Relaxed structures: P63/mmc BN(0001) on I-4m2 KGa3(110)

12 cells of BN(0001) on 1 of KGa3(110), with [10-10] along [1-11]; the film is strained by +0.8% and −2.4% in the plane and +0.0% along its normal. The learned potential PET-MAD placed the film on the substrate, for up to three pairs of terminations. DFT then relaxed up to 6 Å on each side of the interface, with the rest of the substrate held and the rest of the film rigid, and the same atoms of each slab alone.

The interface (72 B, 54 Ga, 18 K and 72 N atoms), relaxed in r2SCAN+rVV10:
216
Lattice="8.5341 0 0 -4.0594 7.5069 0 0 0 60.48" pbc="T T F"
K -1.432 3.016 7.517
Ga 2.159 7.235 8.402
Ga 2.196 0.124 8.493
Ga 0.026 6.04 8.696
Ga 4.368 1.302 8.816
K 2.415 3.863 9.265
Ga 4.397 7.477 9.417
Ga 5.408 2.884 10.585
Ga -0.919 4.568 10.569
Ga -0.751 1.894 10.909
Ga 5.257 5.585 10.866
K 2.703 1.007 11.897
K 1.716 6.513 11.867
Ga 0.166 3.353 12.672
Ga 4.308 4.159 12.657
Ga 6.203 2.437 13.104
Ga -1.728 5.07 13.104
K 0 0 14.004
Ga 2.237 3.753 14.004
Ga 5.281 0.891 14.904
Ga -0.807 6.615 14.904
Ga 2.897 1.803 15.342
Ga 1.578 5.704 15.342
K -0.475 2.826 16.189
K 4.949 4.68 16.189
Ga 2.03 0.348 17.036
Ga 2.445 7.159 17.036
Ga 4.569 1.316 17.474
Ga -0.094 6.191 17.474
Ga 0 0 18.374
K 2.237 3.753 18.374
Ga 5.49 2.862 19.273
Ga -1.016 4.645 19.273
Ga -0.659 1.951 19.712
Ga 5.134 5.556 19.712
K 2.712 0.927 20.558
K 1.763 6.58 20.558
Ga 0.208 3.406 21.405
Ga 4.267 4.101 21.405
Ga 6.203 2.437 21.843
Ga -1.728 5.07 21.843
K 0 0 22.743
Ga 2.237 3.753 22.743
Ga 5.281 0.891 23.643
Ga -0.807 6.615 23.643
Ga 2.897 1.803 24.081
Ga 1.578 5.704 24.081
K -0.475 2.826 24.928
K 4.949 4.68 24.928
Ga 2.03 0.348 25.775
Ga 2.445 7.159 25.775
Ga 4.569 1.316 26.213
Ga -0.094 6.191 26.213
Ga 0 0 27.113
K 2.237 3.753 27.113
Ga 5.47 2.883 28.007
Ga -1.014 4.609 28.012
Ga -0.613 1.992 28.476
Ga 5.079 5.509 28.464
K 2.664 0.847 29.267
K 1.814 6.607 29.253
Ga 4.213 4.018 30.24
Ga 0.207 3.466 30.295
Ga 6.222 2.357 30.507
Ga -1.817 5.092 30.53
Ga 2.243 3.689 31.794
K -0.017 0.096 31.893
Ga 5.357 0.737 32.282
Ga -0.979 6.614 32.381
Ga 3.084 1.552 32.695
Ga 1.323 5.798 32.664
K 5.829 3.819 33.53
N -0.245 0.578 36.359
B 2.597 0.573 36.412
N 4.023 0.583 36.443
B 6.861 0.569 36.38
B 0.497 1.821 36.373
N 1.922 1.831 36.385
B 4.763 1.82 36.42
N 6.192 1.833 36.414
B -1.599 3.072 36.446
N -0.176 3.083 36.397
B 2.661 3.073 36.385
N 4.092 3.084 36.411
N -2.274 4.336 36.441
B 0.566 4.328 36.407
N 1.992 4.332 36.39
B 4.828 4.328 36.449
B -1.526 5.584 36.449
B 2.728 5.577 36.386
N 4.16 5.585 36.397
B -3.63 6.829 36.397
N -2.205 6.837 36.438
B 0.634 6.831 36.422
N 2.061 6.836 36.398
N -0.103 5.586 36.451
N 2.522 0.508 39.707
B 3.949 0.515 39.708
N 6.789 0.509 39.701
B 8.216 0.516 39.7
N 0.422 1.76 39.698
B 1.849 1.766 39.701
N 4.689 1.759 39.707
B 6.116 1.767 39.705
B -0.25 3.018 39.702
N 2.589 3.01 39.7
B 4.016 3.018 39.704
N 6.856 3.011 39.704
N 0.49 4.261 39.703
B 1.917 4.27 39.7
N 4.756 4.261 39.702
B 6.184 4.27 39.707
N -1.609 5.513 39.709
B -0.181 5.521 39.707
N 2.658 5.513 39.7
B 4.085 5.521 39.702
B -2.28 6.773 39.706
N 0.561 6.762 39.709
B 1.988 6.773 39.703
N 4.827 6.763 39.7
N -0.299 0.562 42.992
B 2.541 0.554 42.992
N 3.968 0.562 42.992
B 6.808 0.554 42.992
B 0.442 1.805 42.992
N 1.869 1.813 42.992
B 4.709 1.805 42.992
N 6.136 1.813 42.992
N -0.23 3.064 42.992
B 2.61 3.057 42.992
N 4.037 3.064 42.992
B 6.877 3.057 42.992
N -2.329 4.316 42.992
B 0.511 4.308 42.992
N 1.938 4.316 42.992
B 4.778 4.308 42.992
B -1.588 5.559 42.992
N -0.16 5.567 42.992
B 2.679 5.559 42.992
N 4.107 5.567 42.992
N -2.259 6.818 42.992
B 0.581 6.81 42.992
N 2.008 6.818 42.992
B 4.847 6.81 42.992
B -0.296 0.559 46.232
N 2.544 0.551 46.232
B 3.971 0.559 46.232
N 6.811 0.551 46.232
N 0.445 1.802 46.232
B 1.873 1.81 46.232
N 4.713 1.802 46.232
B 6.14 1.81 46.232
B -0.226 3.061 46.232
N 2.614 3.054 46.232
B 4.041 3.061 46.232
N 6.881 3.054 46.232
B -2.325 4.313 46.232
N 0.515 4.305 46.232
B 1.942 4.313 46.232
N 4.782 4.305 46.232
N -1.584 5.556 46.232
B -0.157 5.564 46.232
N 2.683 5.556 46.232
B 4.11 5.564 46.232
B -2.256 6.815 46.232
N 0.584 6.807 46.232
B 2.011 6.815 46.232
N 4.851 6.807 46.232
N -0.277 0.58 49.564
B 2.563 0.571 49.564
N 3.99 0.58 49.564
B 6.83 0.571 49.564
B 0.464 1.822 49.564
N 1.891 1.831 49.564
B 4.731 1.822 49.564
N 6.158 1.831 49.564
B -1.635 3.074 49.564
N -0.208 3.082 49.564
B 2.632 3.074 49.564
N 4.059 3.082 49.564
N -2.307 4.333 49.564
B 0.534 4.325 49.564
N 1.96 4.333 49.564
B 4.801 4.325 49.564
B -1.565 5.576 49.564
N -0.139 5.584 49.564
B 2.702 5.576 49.564
N 4.128 5.584 49.564
B -3.664 6.827 49.564
N -2.238 6.835 49.564
B 0.603 6.827 49.564
N 2.03 6.835 49.564
B -0.293 0.543 52.9
N 2.546 0.535 52.898
B 3.974 0.543 52.9
N 6.813 0.535 52.898
N 0.447 1.786 52.898
B 1.875 1.794 52.9
N 4.715 1.786 52.898
B 6.142 1.794 52.9
B -0.224 3.046 52.9
N 2.615 3.038 52.898
B 4.043 3.046 52.9
N 6.883 3.038 52.898
B -2.323 4.297 52.9
N 0.517 4.289 52.898
B 1.944 4.297 52.9
N 4.784 4.289 52.898
N -1.582 5.54 52.898
B -0.155 5.548 52.9
N 2.685 5.54 52.898
B 4.112 5.548 52.9
B -2.254 6.799 52.9
N 0.586 6.791 52.898
B 2.013 6.799 52.9
N 4.853 6.791 52.898

The strained slab of P63/mmc BN(0001) alone (72 B and 72 N atoms), relaxed in r2SCAN+rVV10:
144
Lattice="8.5341 0 0 -4.0594 7.5069 0 0 0 30.24" pbc="T T F"
B 2.503 0.547 6.836
B 6.77 0.546 6.836
N 3.931 0.554 6.837
N 8.197 0.554 6.837
B 0.404 1.797 6.836
N 1.831 1.806 6.837
B 4.671 1.798 6.836
N 6.099 1.806 6.837
B 2.572 3.049 6.836
B 6.84 3.049 6.836
N -0.267 3.057 6.837
N 3.999 3.057 6.837
B 0.474 4.3 6.836
N 1.901 4.308 6.837
B 4.741 4.3 6.836
N 6.168 4.308 6.837
B -1.625 5.551 6.836
N -0.198 5.559 6.837
B 2.642 5.551 6.836
N 4.069 5.559 6.837
N -2.297 6.81 6.837
B 0.543 6.802 6.836
N 1.97 6.81 6.837
B 4.81 6.802 6.836
N 2.474 0.507 10.159
B 3.902 0.515 10.159
N 6.741 0.507 10.159
B 8.169 0.515 10.159
N 0.375 1.758 10.159
B 1.803 1.766 10.159
N 4.643 1.758 10.159
B 6.07 1.766 10.159
B -0.296 3.017 10.159
N 2.543 3.009 10.159
B 3.971 3.017 10.159
N 6.811 3.009 10.159
N 0.445 4.26 10.159
B 1.872 4.268 10.159
N 4.712 4.26 10.159
B 6.139 4.269 10.159
N -1.654 5.511 10.159
B -0.227 5.52 10.159
N 2.613 5.511 10.159
B 4.04 5.52 10.159
B -2.325 6.771 10.159
N 0.514 6.762 10.159
B 1.941 6.771 10.159
N 4.781 6.762 10.159
B 2.472 0.529 13.497
N 3.899 0.537 13.497
B 6.739 0.529 13.497
N 8.166 0.537 13.497
B 0.373 1.78 13.497
N 1.8 1.788 13.497
B 4.64 1.78 13.497
N 6.067 1.788 13.497
N -0.299 3.039 13.497
B 2.541 3.031 13.497
N 3.968 3.039 13.497
B 6.808 3.031 13.497
B 0.442 4.282 13.497
N 1.869 4.29 13.497
B 4.709 4.282 13.497
N 6.136 4.29 13.497
B -1.657 5.534 13.497
N -0.23 5.542 13.497
B 2.61 5.534 13.497
N 4.038 5.542 13.497
N -2.328 6.793 13.497
B 0.512 6.785 13.497
N 1.939 6.793 13.497
B 4.778 6.785 13.497
N 2.475 0.526 16.737
B 3.902 0.534 16.737
N 6.742 0.526 16.737
B 8.17 0.534 16.737
N 0.376 1.777 16.737
B 1.804 1.785 16.737
N 4.644 1.777 16.737
B 6.071 1.785 16.737
B -0.295 3.036 16.737
N 2.545 3.028 16.737
B 3.972 3.036 16.737
N 6.812 3.028 16.737
N 0.446 4.28 16.737
B 1.873 4.287 16.737
N 4.713 4.28 16.737
B 6.14 4.287 16.737
N -1.653 5.531 16.737
B -0.226 5.539 16.737
N 2.614 5.531 16.737
B 4.041 5.539 16.737
B -2.325 6.79 16.737
N 0.515 6.782 16.737
B 1.942 6.79 16.737
N 4.782 6.782 16.737
B 2.494 0.546 20.069
B 6.761 0.546 20.069
N 3.921 0.555 20.068
N 8.188 0.555 20.068
B 0.395 1.797 20.069
N 1.822 1.806 20.068
B 4.662 1.797 20.069
N 6.089 1.806 20.068
B 2.564 3.048 20.069
B 6.831 3.048 20.069
N -0.277 3.057 20.068
N 3.99 3.057 20.068
B 0.465 4.299 20.069
N 1.891 4.308 20.068
B 4.732 4.299 20.069
N 6.158 4.308 20.068
B -1.634 5.551 20.069
N -0.208 5.559 20.068
B 2.633 5.551 20.069
N 4.059 5.559 20.068
N -2.307 6.81 20.068
B 0.534 6.802 20.069
N 1.961 6.81 20.068
B 4.801 6.802 20.069
N 2.477 0.51 23.403
B 3.905 0.518 23.404
N 6.744 0.51 23.403
B 8.172 0.518 23.404
N 0.378 1.761 23.403
B 1.806 1.769 23.404
N 4.646 1.761 23.403
B 6.073 1.769 23.404
B -0.293 3.02 23.404
N 2.546 3.012 23.403
B 3.974 3.02 23.404
N 6.814 3.012 23.403
N 0.448 4.263 23.403
B 1.875 4.271 23.404
N 4.715 4.263 23.403
B 6.142 4.271 23.404
N -1.651 5.514 23.403
B -0.224 5.523 23.404
N 2.616 5.514 23.403
B 4.043 5.523 23.404
B -2.323 6.774 23.404
N 0.517 6.766 23.403
B 1.944 6.774 23.404
N 4.784 6.766 23.403
